Relaxed surfaces of TeV7 (Im-3m)

Miller indices refer to the conventional cell with roughly a = 6.1 Å. A slab's termination, or an adsorbate's site, needn't be the most stable one. Unless it was free, the lattice is the bulk crystal's, which may come from another functional.

A (110) slab (3 Te and 21 V atoms), relaxed in r2SCAN with the first 8 atoms held:
24
Lattice="5.2658 0 0 -1.7553 4.9646 0 0 0 25.3087" pbc="T T F"
V 0.878 1.241 11.579
V 3.511 1.241 11.579
V 0 3.723 11.579
V 2.633 3.723 11.579
Te 0 0 13.729
V 2.633 0 13.729
V -0.878 2.482 13.729
V 1.755 2.482 13.729
V 0.742 1.05 7.31
V 2.768 3.915 7.31
V 3.494 1.253 7.438
V 0.017 3.712 7.438
V 0 0 9.444
V 2.633 0 9.419
V -0.878 2.482 9.419
Te 1.755 2.482 9.379
V 3.559 1.207 15.799
V -0.048 3.757 15.799
V 0.911 1.288 15.951
V 2.6 3.677 15.951
V 2.633 0 17.733
V -0.878 2.482 17.733
V 0 0 17.905
Te 1.755 2.482 18.515
